Relaxed surfaces of YSi2 (I41/amd)

Miller indices refer to the conventional cell with roughly a = 4.0 Å, c = 14.6 Å. A slab's termination, or an adsorbate's site, needn't be the most stable one. Unless it was free, the lattice is the bulk crystal's, which may come from another functional.

A (112) slab with OH added as an adsorbate (HOSi32Y16), relaxed in RPBE with the first 24 atoms held:
50
Lattice="5.6025 8.0607 0 -5.6025 8.0607 0 0 0 24.0299" pbc="T T F"
Si -0.667 4.749 6.258
Si -2.134 8.779 6.258
Si 3.468 8.779 6.258
Si -0.667 12.809 6.258
Y 0.681 1.804 6.958
Y -3.483 5.835 6.958
Y 2.12 5.835 6.958
Y 0.681 9.865 6.958
Si -0.666 7.029 7.098
Si -2.136 11.059 7.098
Si 3.467 11.059 7.098
Si -0.666 15.09 7.098
Si 2.126 3.541 9.043
Si -4.927 7.571 9.043
Si 0.675 7.571 9.043
Si 2.126 11.601 9.043
Y -0.691 4.674 9.458
Y -2.11 8.704 9.458
Y 3.493 8.704 9.458
Y -0.691 12.735 9.458
Si 0.712 1.785 9.863
Si -3.513 5.815 9.863
Si 2.09 5.815 9.863
Si 0.712 9.845 9.863
Si -0.708 2.4 11.664
Si -2.088 6.411 11.674
Si 3.523 6.423 11.659
Si -0.697 10.462 11.66
Y 2.098 3.515 12.059
Y -4.905 7.548 12.077
Y 0.715 7.538 12.091
Y 2.106 11.595 12.081
Si -0.671 4.657 12.497
Si -2.087 8.698 12.474
Si 3.496 8.697 12.491
Si -0.697 12.721 12.518
Si -3.433 9.188 14.346
Si 0.714 5.336 14.368
Si 2.167 9.287 14.418
Si 0.673 13.255 14.435
Y -0.649 2.418 14.623
Y -2.116 6.357 14.578
Y 3.507 6.441 14.583
Y -0.677 10.446 14.584
Si 2.193 3.566 15.225
Si -4.888 7.469 15.268
Si 0.71 7.577 15.319
Si 2.147 11.54 15.304
O 0.916 3.011 16.409
H 1.252 2.273 16.953

A (112) slab with OH added as an adsorbate (HOSi32Y16), relaxed in RPBE with the first 24 atoms held:
50
Lattice="5.6025 8.0607 0 -5.6025 8.0607 0 0 0 24.0299" pbc="T T F"
Si -0.667 4.749 6.258
Si -2.134 8.779 6.258
Si 3.468 8.779 6.258
Si -0.667 12.809 6.258
Y 0.681 1.804 6.958
Y -3.483 5.835 6.958
Y 2.12 5.835 6.958
Y 0.681 9.865 6.958
Si -0.666 7.029 7.098
Si -2.136 11.059 7.098
Si 3.467 11.059 7.098
Si -0.666 15.09 7.098
Si 2.126 3.541 9.043
Si -4.927 7.571 9.043
Si 0.675 7.571 9.043
Si 2.126 11.601 9.043
Y -0.691 4.674 9.458
Y -2.11 8.704 9.458
Y 3.493 8.704 9.458
Y -0.691 12.735 9.458
Si 0.712 1.785 9.863
Si -3.513 5.815 9.863
Si 2.09 5.815 9.863
Si 0.712 9.845 9.863
Si -0.672 2.362 11.735
Si -2.067 6.389 11.666
Si 3.512 6.413 11.661
Si -0.718 10.425 11.657
Y 2.121 3.515 12.069
Y -4.884 7.532 12.082
Y 0.705 7.555 12.073
Y 2.118 11.567 12.069
Si -0.671 4.634 12.535
Si -2.117 8.662 12.505
Si 3.519 8.661 12.536
Si -0.68 12.707 12.457
Si 0.687 13.247 14.343
Si 2.124 9.244 14.396
Si 0.695 5.17 14.47
Si -3.438 9.202 14.457
Y -2.096 6.348 14.591
Y 3.514 6.377 14.575
Y -0.666 10.417 14.554
Y -0.661 2.322 15.09
Si 2.251 3.478 15.195
Si -4.878 7.399 15.296
Si 0.706 7.466 15.276
Si 2.074 11.531 15.294
O -0.73 2.196 17.09
H -0.767 2.128 18.05
